Relaxed structures from a DFT study of interstitial H in amorphous In-Zn oxide (In:Zn = 2:1)

They can include metastable forms and reference structures, such as a clean host or a free molecule. Learned potentials proposed many of the starting structures, and made any amorphous part.

A periodic cell (HIn48O96Zn24, charge +1), relaxed in r2SCAN:
169
Lattice="13.0295 0 0 0 13.0295 0 0 0 13.0295" pbc="T T T"
O 0.454 11.774 0.039
In 8.955 6.261 0.125
O 0.26 2.198 0.163
O 10.931 5.321 0.341
O 9.476 2.626 0.387
O 6.807 6.212 0.498
O 0.377 6.705 0.634
Zn 1.748 5.279 0.809
O 10.12 7.949 0.767
In 2.2 2.199 0.855
O 8.096 9.722 0.862
In 12.33 10.326 0.945
In 7.877 1.407 1.002
O 3.22 6.614 0.971
O 4.29 1.877 1.149
Zn 2.07 11.833 1.128
In 12.427 0.556 1.152
In 6.46 8.304 1.236
O 5.341 10.19 1.164
In 1.75 8.247 1.438
Zn 4.774 12.998 1.399
O 6.73 12.614 1.53
In 6.952 4.414 1.586
In 10.674 3.72 1.731
In 11.67 6.848 1.795
O 11.372 11.897 1.83
O 1.514 0.511 1.985
O 2.279 3.945 2.037
O 8.886 5.052 2.165
O 12.745 8.814 2.259
O 2.289 10.227 2.287
Zn 9.226 9.04 2.426
O 11.551 1.99 2.517
O 6.784 2.464 2.503
Zn 4.778 2.787 2.773
O 5.334 4.749 2.87
In 3.896 6.38 2.893
O 7.791 7.793 2.937
O 8.79 0.512 3.012
O 11.724 5.078 3.002
O 5.101 8.088 3.038
In 4.378 10.236 3.027
O 4.235 12.374 3.138
Zn 10.274 12.149 3.315
O 2.072 7.391 3.396
O 10.489 7.736 3.432
In 7.454 11.827 3.38
Zn 2.664 0.419 3.604
O 9.172 10.579 3.748
Zn 2.312 3.847 3.948
In 9.025 6.253 3.919
O 3.375 2.228 4.007
Zn 1.813 10.55 4.203
In 12.079 8.717 4.349
O 6.168 10.438 4.27
In 7.505 1.803 4.368
In 10.819 1.78 4.431
O 9.134 3.014 4.633
In 6.549 8.28 4.622
O 3.626 5.478 4.759
O 1.623 12.467 4.887
O 11.094 12.855 4.905
In 12.251 4.954 5.002
O 3.535 10.087 4.999
In 5.592 4.867 5.057
O 7.228 6.183 5.128
O 0.171 10.237 5.126
O 7.074 12.929 5.233
In 1.875 6.648 5.337
Zn 12.825 12.317 5.311
O 5.937 2.841 5.363
O 1.284 4.555 5.368
O 12.784 7.006 5.39
O 10.246 5.718 5.638
Zn 5.282 11.677 5.561
Zn 4.238 1.84 5.665
Zn 9.297 10.117 5.723
O 11.649 3.121 5.796
O 7.951 8.77 6.064
O 10.983 9.223 6.151
O 4.204 0.029 6.268
H 0.07 2.388 6.387
In 9.651 3.792 6.537
Zn 2.514 12.147 6.578
O 0.919 2.052 6.775
O 5.389 7.932 6.774
In 3.687 9.227 6.884
In 10.939 7.286 6.957
O 9.558 1.169 7.212
O 5.393 5.233 7.156
O 2.551 7.377 7.182
In 7.821 12.997 7.242
O 7.79 4.181 7.295
In 12.87 10.037 7.322
O 9.168 11.325 7.278
O 12.594 12.197 7.329
O 3.827 2.668 7.435
In 7.358 6.229 7.355
Zn 6.71 9.335 7.386
O 1.998 10.349 7.408
In 1.986 3.791 7.471
O 5.232 10.714 7.481
Zn 10.733 12.634 7.692
In 5.957 3.278 7.767
O 0.263 5.156 7.778
O 6.351 1.251 7.951
O 9.196 6.903 8.045
O 12.503 8.085 8.118
Zn 4.281 0.783 8.164
In 4.339 6.562 8.366
In 0.631 0.801 8.471
O 10.317 4.021 8.475
Zn 1.069 6.779 8.501
O 2.479 12.885 8.455
Zn 9.971 2.113 8.84
O 2.916 5.13 8.915
In 12.267 3.891 9.019
O 11.898 1.687 9.201
O 7.136 9.539 9.223
Zn 2.031 10.956 9.257
O 7.522 12.328 9.326
In 8.989 10.658 9.374
O 1.204 2.93 9.513
O 6.51 6.369 9.533
In 5.557 11.278 9.535
O 0.173 10.401 9.61
O 10.622 12.102 9.696
O 4.174 8.11 9.77
O 6.061 3.137 9.895
O 4.898 0.279 10.04
O 10.107 8.979 9.99
In 9.366 6.816 10.064
In 6.849 1.217 10.179
In 12.249 8.559 10.249
O 8.948 1.928 10.434
O 0.985 7.337 10.365
O 3.467 10.996 10.465
O 0.924 0.191 10.63
In 6.276 8.254 10.639
In 2.717 3.986 10.653
O 11.329 6.705 10.736
Zn 2.591 8.151 10.894
In 6.641 4.727 11.04
In 3.056 0.078 11.076
O 11.669 3.747 11.088
In 12.414 11.735 11.079
In 12.784 1.929 11.229
In 9.55 0.085 11.283
O 8.716 5.085 11.324
O 5.95 10.489 11.441
Zn 9.729 3.399 11.6
O 8.224 7.755 11.608
O 8.885 11.125 11.625
O 4.526 4.752 11.689
O 3.139 2.159 11.764
In 12.546 5.572 11.93
O 11.431 0.385 12.119
O 1.375 4.664 12.051
O 11.7 9.847 12.057
O 7.55 0.397 12.159
In 9.609 9.274 12.203
O 5.234 8.105 12.448
In 4.104 10.156 12.447
Zn 4.853 2.822 12.526
O 2.34 9.06 12.587
Zn 4.566 6.356 12.669
O 6.686 3.304 12.814
In 7.148 11.35 12.898
O 3.6 12.245 12.982

A periodic cell (HIn48O96Zn24, charge +1), relaxed in HSE06:
169
Lattice="13.0295 0 0 0 13.0295 0 0 0 13.0295" pbc="T T T"
O 0.451 11.757 0.037
O 0.29 2.167 0.132
In 8.945 6.274 0.115
O 10.903 5.324 0.346
O 9.444 2.647 0.413
O 6.847 6.243 0.554
O 0.359 6.703 0.646
Zn 1.737 5.277 0.808
O 10.108 7.949 0.76
In 2.206 2.183 0.862
O 8.083 9.714 0.852
In 12.32 10.333 0.943
In 7.896 1.377 1.032
O 3.222 6.598 0.99
In 12.435 0.561 1.14
O 4.291 1.882 1.148
Zn 2.066 11.822 1.136
In 6.458 8.309 1.25
O 5.317 10.156 1.179
In 1.748 8.235 1.444
Zn 4.768 12.995 1.391
O 6.717 12.585 1.522
In 6.966 4.417 1.588
In 10.642 3.74 1.744
In 11.653 6.857 1.786
O 11.381 11.911 1.814
O 1.504 0.509 1.978
O 2.251 3.924 2.024
O 8.88 5.049 2.21
O 12.737 8.824 2.249
O 2.283 10.207 2.292
Zn 9.211 9.052 2.43
O 11.542 2.008 2.484
O 6.799 2.463 2.494
Zn 4.788 2.791 2.772
O 5.35 4.753 2.87
In 3.916 6.388 2.899
O 8.756 0.5 2.97
O 11.726 5.088 2.985
O 7.785 7.819 2.971
In 4.367 10.234 3.034
O 5.109 8.086 3.064
O 4.197 12.357 3.11
Zn 10.256 12.173 3.284
O 2.088 7.384 3.395
O 10.493 7.739 3.421
In 7.435 11.83 3.382
Zn 2.651 0.42 3.606
O 9.155 10.606 3.739
Zn 2.314 3.838 3.939
In 9.011 6.285 3.922
O 3.382 2.225 4.005
Zn 1.809 10.552 4.205
In 12.084 8.704 4.342
O 6.155 10.449 4.27
In 7.521 1.802 4.357
In 10.886 1.805 4.415
In 6.542 8.29 4.642
O 9.166 2.956 4.655
O 3.644 5.475 4.75
O 11.117 12.885 4.847
O 1.609 12.463 4.887
In 12.258 4.982 4.972
O 3.533 10.096 5.008
In 5.604 4.873 5.059
O 0.167 10.216 5.134
O 7.231 6.191 5.151
O 7.101 12.941 5.232
O 5.957 2.852 5.337
In 1.885 6.633 5.322
Zn 12.81 12.289 5.319
O 1.283 4.568 5.352
O 12.797 7.009 5.378
O 10.245 5.733 5.626
Zn 5.283 11.658 5.587
Zn 4.265 1.84 5.657
Zn 9.276 10.126 5.723
O 11.673 3.156 5.766
O 7.918 8.798 6.078
O 10.964 9.216 6.111
O 4.212 0.028 6.261
H 0.071 2.431 6.404
In 9.677 3.799 6.518
Zn 2.521 12.14 6.565
O 0.904 2.084 6.805
O 5.353 7.937 6.778
In 10.897 7.313 6.938
In 3.67 9.223 6.88
O 9.569 1.139 7.247
O 5.421 5.226 7.162
O 2.546 7.365 7.162
In 7.834 13.001 7.246
O 7.812 4.147 7.279
In 12.879 10.033 7.319
O 9.154 11.316 7.301
O 12.584 12.181 7.33
O 3.844 2.67 7.42
In 7.378 6.176 7.379
Zn 6.677 9.317 7.418
O 1.993 10.337 7.414
In 2.004 3.79 7.495
O 5.207 10.707 7.508
Zn 10.729 12.613 7.738
In 5.972 3.265 7.763
O 0.304 5.136 7.814
O 6.361 1.244 7.944
O 9.197 6.883 8.058
O 12.454 8.104 8.096
Zn 4.277 0.785 8.156
In 4.332 6.552 8.346
O 10.358 4.001 8.439
O 2.462 12.891 8.427
In 0.629 0.799 8.466
Zn 1.037 6.814 8.465
Zn 9.98 2.118 8.848
O 2.972 5.084 8.916
In 12.286 3.879 9.027
O 11.915 1.675 9.209
O 7.122 9.539 9.25
Zn 2.015 10.988 9.253
O 7.504 12.322 9.329
In 8.97 10.657 9.389
O 1.205 2.925 9.537
O 6.54 6.354 9.533
O 0.156 10.412 9.612
In 5.543 11.277 9.551
O 10.61 12.085 9.722
O 4.196 8.069 9.771
O 6.109 3.124 9.88
O 4.891 0.281 10.035
O 10.102 8.985 9.993
In 9.383 6.824 10.073
In 6.857 1.201 10.171
In 12.24 8.573 10.24
O 0.991 7.412 10.305
O 8.956 1.908 10.44
O 3.459 10.999 10.466
O 0.938 0.175 10.623
In 6.278 8.228 10.633
In 2.704 3.994 10.667
O 11.341 6.719 10.748
Zn 2.597 8.17 10.881
In 6.643 4.717 11.025
In 3.064 0.079 11.09
O 11.67 3.736 11.085
In 12.419 11.733 11.088
In 12.793 1.915 11.216
In 9.556 0.077 11.292
O 8.714 5.093 11.322
O 5.936 10.515 11.458
Zn 9.711 3.393 11.615
O 8.236 7.754 11.595
O 8.884 11.121 11.633
O 4.526 4.766 11.671
O 3.136 2.166 11.769
In 12.51 5.554 11.949
O 1.362 4.719 12.028
O 11.436 0.381 12.112
O 11.687 9.854 12.064
O 7.573 0.401 12.178
In 9.606 9.272 12.199
O 5.264 8.095 12.441
Zn 4.843 2.852 12.538
In 4.111 10.156 12.456
O 2.379 9.034 12.605
Zn 4.548 6.365 12.667
O 6.669 3.365 12.81
In 7.156 11.347 12.894
O 3.59 12.237 12.979

A periodic cell (In48O96Zn24), relaxed in r2SCAN:
168
Lattice="13.0295 0 0 0 13.0295 0 0 0 13.0295" pbc="T T T"
O 0.425 11.784 0.013
O 0.225 2.219 0.119
In 8.962 6.271 0.175
O 10.939 5.311 0.392
O 9.465 2.636 0.452
O 6.789 6.208 0.517
O 0.356 6.72 0.587
In 2.182 2.197 0.748
Zn 1.741 5.303 0.762
O 10.128 7.962 0.794
O 3.241 6.589 0.924
O 8.08 9.756 0.898
In 12.315 10.346 0.949
In 7.858 1.403 1.022
In 12.405 0.587 1.139
O 4.263 1.899 1.105
O 5.303 10.214 1.132
Zn 2.054 11.857 1.073
In 6.449 8.32 1.22
Zn 4.722 13.005 1.337
In 1.739 8.245 1.375
O 6.663 12.621 1.51
In 6.919 4.423 1.612
In 10.652 3.736 1.815
In 11.689 6.845 1.82
O 11.367 11.923 1.841
O 1.497 0.539 1.93
O 2.222 3.922 1.964
O 8.858 5.073 2.208
O 2.231 10.237 2.204
O 12.728 8.824 2.251
Zn 9.213 9.063 2.439
O 6.753 2.472 2.51
O 11.573 2.004 2.562
Zn 4.74 2.779 2.763
O 5.281 4.734 2.902
In 3.891 6.386 2.873
O 8.717 0.494 2.96
O 7.766 7.83 2.956
O 5.093 8.107 2.965
In 4.324 10.249 2.992
O 11.751 5.089 3.059
O 4.161 12.379 3.073
O 1.971 7.245 3.248
In 7.411 11.817 3.346
Zn 10.238 12.227 3.305
O 10.472 7.757 3.432
Zn 2.624 0.447 3.568
O 9.151 10.621 3.747
Zn 2.1 3.747 3.825
In 8.994 6.31 3.943
O 3.321 2.256 3.993
Zn 1.744 10.565 4.14
In 12.04 8.758 4.339
O 6.071 10.493 4.29
In 7.516 1.825 4.368
In 10.964 1.845 4.535
O 9.181 2.978 4.617
In 6.462 8.294 4.618
O 3.35 9.742 4.802
O 1.617 12.449 4.833
O 3.787 5.846 4.882
O 11.09 12.889 4.896
In 5.591 4.893 5.103
In 12.292 5.02 5.088
O 0.116 10.283 5.107
O 7.205 6.231 5.155
O 7.103 12.94 5.236
O 5.904 2.854 5.342
O 1.371 4.624 5.297
In 1.903 6.763 5.268
Zn 12.822 12.357 5.32
O 12.807 7.077 5.378
O 10.232 5.777 5.632
Zn 5.381 11.819 5.607
Zn 4.133 1.935 5.694
Zn 9.27 10.142 5.717
O 11.63 3.233 5.89
O 7.891 8.822 6.029
O 10.953 9.249 6.145
O 4.182 0.091 6.244
In 9.657 3.846 6.515
Zn 2.419 12.404 6.6
O 1.274 1.835 6.705
O 5.295 8.019 6.749
In 3.642 9.363 6.785
In 10.94 7.322 6.957
O 9.581 1.173 7.224
O 7.769 4.186 7.185
O 2.444 7.516 7.158
O 5.443 5.297 7.25
In 12.874 10.064 7.305
O 1.988 10.495 7.34
O 9.186 11.331 7.29
O 12.606 12.214 7.332
In 7.863 13.004 7.254
In 1.898 3.691 7.354
In 7.396 6.237 7.393
Zn 6.668 9.347 7.373
O 5.242 10.786 7.436
O 3.917 2.722 7.499
O 0.124 5.164 7.64
Zn 10.767 12.671 7.746
In 5.987 3.287 7.781
O 6.393 1.25 7.956
O 9.223 6.944 8.039
O 12.493 8.121 8.107
Zn 4.323 0.819 8.165
In 4.152 6.614 8.162
In 0.665 0.886 8.419
Zn 1 6.726 8.447
O 10.219 4.057 8.504
O 2.555 12.912 8.584
Zn 9.925 2.145 8.845
O 2.754 5.15 8.762
In 12.197 3.9 8.951
O 11.865 1.694 9.15
O 7.101 9.546 9.207
Zn 2.033 10.957 9.229
O 7.551 12.328 9.341
In 8.985 10.647 9.371
O 1.122 2.979 9.498
In 5.573 11.289 9.527
O 6.898 6.385 9.62
O 0.187 10.388 9.606
O 10.629 12.087 9.711
O 4.22 7.897 9.809
O 6.14 3.15 9.898
O 10.076 8.976 9.997
O 4.942 0.282 10.055
In 9.268 6.791 10.079
In 6.874 1.217 10.195
In 12.223 8.548 10.237
O 0.953 7.299 10.321
O 3.503 10.94 10.405
O 8.962 1.927 10.468
O 0.884 0.215 10.599
In 2.679 4.038 10.561
In 6.298 8.228 10.634
O 11.267 6.717 10.749
Zn 2.589 8.052 10.863
In 3.036 0.088 10.966
O 11.642 3.76 11.057
In 6.689 4.728 11.071
In 12.418 11.739 11.062
In 12.748 1.943 11.182
In 9.547 0.068 11.29
O 8.75 5.067 11.422
O 5.959 10.488 11.429
O 4.521 4.77 11.589
O 8.878 11.117 11.636
O 3.124 2.189 11.677
Zn 9.745 3.385 11.662
O 8.225 7.778 11.687
In 12.507 5.568 11.914
O 1.366 4.687 12.003
O 11.417 0.399 12.116
O 11.701 9.848 12.053
O 7.558 0.401 12.174
In 9.619 9.274 12.215
O 5.247 8.112 12.435
In 4.091 10.156 12.4
Zn 4.824 2.847 12.466
O 2.348 9.022 12.52
Zn 4.57 6.356 12.612
O 6.648 3.321 12.829
In 7.13 11.354 12.896
O 3.561 12.263 12.897

A periodic cell (HIn48O96Zn24, charge -1), relaxed in r2SCAN:
169
Lattice="13.0295 0 0 0 13.0295 0 0 0 13.0295" pbc="T T T"
In 7.151 11.391 0.002
O 0.412 11.766 0.12
O 0.151 2.26 0.235
In 8.981 6.281 0.175
O 9.433 2.694 0.273
O 10.982 5.356 0.333
In 2.162 2.192 0.65
O 6.763 6.233 0.552
O 0.426 6.68 0.652
In 7.688 1.647 0.756
Zn 1.764 5.229 0.875
O 10.139 7.969 0.853
O 4.275 1.992 1.041
O 3.257 6.544 0.998
In 12.307 10.321 1.049
Zn 2.112 11.86 1.045
O 8.117 9.786 1.051
O 5.381 10.302 1.117
In 6.505 8.355 1.248
Zn 4.843 0.107 1.335
In 12.412 0.541 1.256
In 1.775 8.235 1.433
In 10.685 3.712 1.627
O 6.864 12.755 1.613
In 6.894 4.478 1.681
In 11.704 6.805 1.815
O 1.571 0.546 1.892
O 2.275 3.818 2.08
O 8.89 5.083 2.137
O 11.508 11.853 2.125
O 12.787 8.776 2.295
O 2.295 10.257 2.253
O 11.351 1.944 2.454
O 6.803 2.512 2.453
Zn 9.291 9.012 2.525
Zn 4.318 3.076 2.65
O 5.245 4.782 2.961
O 11.821 4.97 2.951
In 3.898 6.454 2.964
O 7.812 7.79 2.986
O 5.087 8.184 2.989
In 4.415 10.342 2.963
O 4.269 12.455 3.018
O 1.995 7.288 3.355
O 8.974 0.412 3.479
O 10.549 7.661 3.472
In 7.578 11.838 3.468
Zn 2.692 0.386 3.552
Zn 10.504 11.977 3.713
Zn 1.6 3.159 3.84
O 9.252 10.494 3.942
H 0.365 2.101 4.014
O 3.309 2.206 4.047
In 9.031 6.209 3.952
Zn 1.685 10.742 4.101
O 6.221 10.435 4.232
In 10.491 1.738 4.322
In 7.352 1.832 4.349
In 12.226 8.562 4.382
O 8.928 3.132 4.591
In 6.529 8.319 4.608
O 1.495 12.528 4.804
O 3.573 10.461 4.906
In 12.172 4.744 4.987
O 3.821 5.976 4.991
O 11.428 0.008 5.062
O 7.184 6.24 5.106
In 5.575 4.937 5.183
O 6.853 12.991 5.177
Zn 0.17 0.891 5.264
In 1.798 6.443 5.283
O 12.756 6.758 5.335
O 0.776 9.537 5.297
O 5.88 2.923 5.444
O 1.32 4.365 5.446
Zn 5.183 11.752 5.548
O 10.219 5.635 5.623
Zn 4.227 1.891 5.681
O 11.472 2.978 5.756
Zn 9.311 9.79 5.881
O 11.118 9.101 6.113
O 4.062 0.105 6.315
O 7.797 8.576 6.277
In 3.1 9.187 6.397
In 9.569 3.735 6.529
Zn 2.303 12.422 6.615
O 1.149 1.585 6.802
O 4.987 8.337 6.795
Zn 10.759 12.604 6.946
O 9.41 1.034 7.059
In 11.261 7.032 7.058
O 2.289 7.396 7.117
O 7.745 4.32 7.217
In 12.913 10.089 7.241
O 9.23 11.248 7.206
In 7.645 12.81 7.214
O 5.486 5.467 7.311
In 7.542 6.396 7.344
In 1.972 3.49 7.361
Zn 6.479 9.479 7.395
O 5.933 11.347 7.423
O 3.927 2.721 7.511
O 2.023 10.584 7.451
O 12.557 12.127 7.479
In 5.999 3.379 7.802
O 12.662 5.448 7.774
O 6.422 1.33 7.972
In 4.109 6.739 8.142
O 9.445 6.859 8.059
Zn 4.372 0.779 8.175
O 12.614 8.235 8.2
O 10.158 3.732 8.49
In 0.549 0.669 8.601
Zn 0.982 6.663 8.556
Zn 9.972 1.779 8.736
O 2.659 5.219 8.695
O 2.548 12.953 8.755
In 12.126 3.843 8.954
O 7.129 9.581 9.219
O 11.872 1.658 9.29
O 1.126 3.076 9.304
In 9.104 10.724 9.338
Zn 2.12 10.89 9.34
O 7.728 12.402 9.416
O 6.995 6.522 9.613
In 5.758 11.377 9.609
O 6.137 3.235 9.917
O 4.193 7.825 9.921
O 0.335 10.374 9.866
O 10.686 12.055 9.914
O 5.01 0.331 10.066
In 6.931 1.303 10.13
In 9.273 6.925 10.096
O 10.072 9.038 10.06
In 12.246 8.598 10.291
O 9.018 1.898 10.425
O 3.658 10.945 10.41
In 2.628 4.109 10.515
O 0.926 7.175 10.477
In 6.311 8.305 10.672
O 0.855 0.287 10.779
In 3.076 0.125 10.938
O 11.247 6.816 10.852
In 6.688 4.851 11.028
Zn 2.573 7.983 10.974
O 11.685 3.825 11.059
In 12.412 11.728 11.184
In 9.519 0.063 11.347
In 12.578 1.913 11.335
O 8.744 5.136 11.392
Zn 9.731 3.45 11.467
O 6.057 10.503 11.492
O 3.11 2.246 11.608
O 4.514 4.853 11.553
O 8.22 7.831 11.773
O 8.878 11.166 11.826
In 12.605 5.656 11.878
O 7.432 0.441 12.109
O 1.401 4.618 12.084
O 11.7 9.822 12.167
O 11.362 0.38 12.298
In 9.622 9.315 12.292
Zn 4.803 2.943 12.374
In 4.146 10.188 12.394
O 5.263 8.153 12.491
O 2.402 9.032 12.589
Zn 4.599 6.388 12.674
O 6.621 3.408 12.824
O 3.623 12.319 12.896

A periodic cell (HIn48O96Zn24, charge -1), relaxed in HSE06:
169
Lattice="13.0295 0 0 0 13.0295 0 0 0 13.0295" pbc="T T T"
In 7.152 11.39 0.01
O 0.404 11.761 0.123
O 0.186 2.229 0.202
In 8.972 6.288 0.166
O 9.425 2.704 0.281
O 10.969 5.358 0.326
O 6.787 6.245 0.575
In 7.681 1.662 0.739
In 2.172 2.156 0.654
O 0.419 6.679 0.658
O 10.126 7.965 0.838
Zn 1.765 5.225 0.864
O 4.278 1.993 1.044
O 3.264 6.532 1.013
O 8.098 9.77 1.037
In 12.3 10.329 1.048
Zn 2.105 11.844 1.05
O 5.363 10.292 1.123
In 12.412 0.55 1.243
In 6.502 8.359 1.238
Zn 4.838 0.097 1.34
In 1.769 8.227 1.445
In 10.661 3.728 1.631
O 6.869 12.749 1.609
In 6.897 4.48 1.682
In 11.692 6.809 1.79
O 1.565 0.535 1.893
O 2.261 3.793 2.062
O 8.886 5.084 2.147
O 11.516 11.866 2.111
O 12.782 8.782 2.281
O 2.305 10.241 2.263
O 11.352 1.963 2.432
O 6.853 2.518 2.446
Zn 9.289 9.017 2.508
Zn 4.267 3.11 2.639
O 11.805 4.984 2.94
O 5.248 4.786 2.951
In 3.92 6.474 2.967
O 7.832 7.786 2.978
O 5.117 8.184 2.997
In 4.415 10.336 2.97
O 4.254 12.436 3.015
O 2.013 7.282 3.358
O 10.557 7.653 3.447
O 8.981 0.413 3.482
In 7.58 11.856 3.472
Zn 2.688 0.385 3.554
Zn 10.497 11.996 3.689
Zn 1.599 3.154 3.853
In 9.039 6.216 3.942
O 9.243 10.505 3.927
H 0.354 2.086 4.003
O 3.307 2.205 4.05
Zn 1.704 10.72 4.119
O 6.229 10.446 4.221
In 10.51 1.746 4.301
In 7.363 1.839 4.342
In 12.218 8.53 4.372
O 8.941 3.105 4.608
In 6.584 8.339 4.571
O 1.514 12.513 4.819
O 3.586 10.404 4.923
In 12.166 4.763 4.966
O 3.833 5.971 4.976
O 11.422 0.02 5.055
O 7.19 6.251 5.102
In 5.586 4.95 5.183
O 6.87 13.005 5.177
Zn 0.182 0.869 5.27
In 1.814 6.431 5.278
O 12.773 6.748 5.333
O 0.718 9.553 5.274
O 5.894 2.941 5.426
O 1.321 4.366 5.461
O 10.217 5.65 5.611
Zn 5.2 11.747 5.556
Zn 4.253 1.889 5.67
O 11.469 3.006 5.72
Zn 9.305 9.791 5.877
O 11.096 9.062 6.09
O 4.076 0.102 6.311
O 7.769 8.589 6.27
In 9.581 3.752 6.514
In 3.131 9.178 6.453
Zn 2.326 12.405 6.622
O 1.13 1.586 6.821
O 4.959 8.336 6.93
Zn 10.75 12.596 6.932
O 9.405 1.007 7.085
In 11.249 7.038 7.066
O 2.292 7.379 7.105
O 7.753 4.319 7.2
In 12.903 10.081 7.193
O 9.22 11.234 7.216
In 7.646 12.809 7.223
O 5.49 5.464 7.312
In 7.536 6.38 7.347
In 1.985 3.471 7.366
Zn 6.478 9.478 7.422
O 5.944 11.354 7.437
O 3.94 2.722 7.495
O 2.007 10.561 7.451
O 12.542 12.098 7.49
In 6.016 3.375 7.792
O 12.622 5.481 7.811
O 6.431 1.333 7.973
O 9.428 6.859 8.063
Zn 4.378 0.782 8.169
In 4.108 6.716 8.177
O 12.587 8.271 8.192
O 10.181 3.715 8.457
Zn 0.968 6.685 8.545
In 0.537 0.644 8.595
Zn 9.981 1.778 8.743
O 2.672 5.201 8.7
O 2.539 12.947 8.747
In 12.131 3.845 8.953
O 11.89 1.659 9.29
O 1.123 3.101 9.292
O 7.117 9.591 9.25
In 9.105 10.735 9.339
Zn 2.103 10.897 9.342
O 7.724 12.398 9.423
O 6.99 6.518 9.618
In 5.762 11.381 9.626
O 6.176 3.234 9.899
O 0.345 10.37 9.932
O 10.678 12.048 9.942
O 4.186 7.783 9.96
O 5.009 0.332 10.059
In 6.938 1.298 10.125
In 9.273 6.935 10.096
O 10.063 9.052 10.059
In 12.234 8.614 10.284
O 9.024 1.886 10.432
O 3.656 10.949 10.408
In 2.614 4.109 10.518
O 0.906 7.203 10.458
In 6.305 8.294 10.67
O 0.856 0.28 10.764
In 3.078 0.121 10.93
O 11.24 6.838 10.858
In 6.691 4.843 11.016
Zn 2.55 7.987 10.99
O 11.693 3.822 11.051
In 12.407 11.729 11.199
In 12.58 1.905 11.321
In 9.52 0.062 11.36
O 8.736 5.142 11.39
Zn 9.73 3.453 11.475
O 4.524 4.851 11.548
O 6.048 10.525 11.509
O 3.101 2.248 11.607
O 8.226 7.832 11.756
In 12.588 5.666 11.871
O 8.884 11.182 11.867
O 7.434 0.454 12.11
O 1.392 4.665 12.058
O 11.675 9.833 12.184
O 11.364 0.391 12.293
In 9.612 9.317 12.281
Zn 4.792 2.959 12.383
In 4.149 10.194 12.395
O 5.285 8.15 12.489
O 2.43 9.02 12.619
Zn 4.597 6.391 12.676
O 6.616 3.425 12.83
O 3.608 12.319 12.888
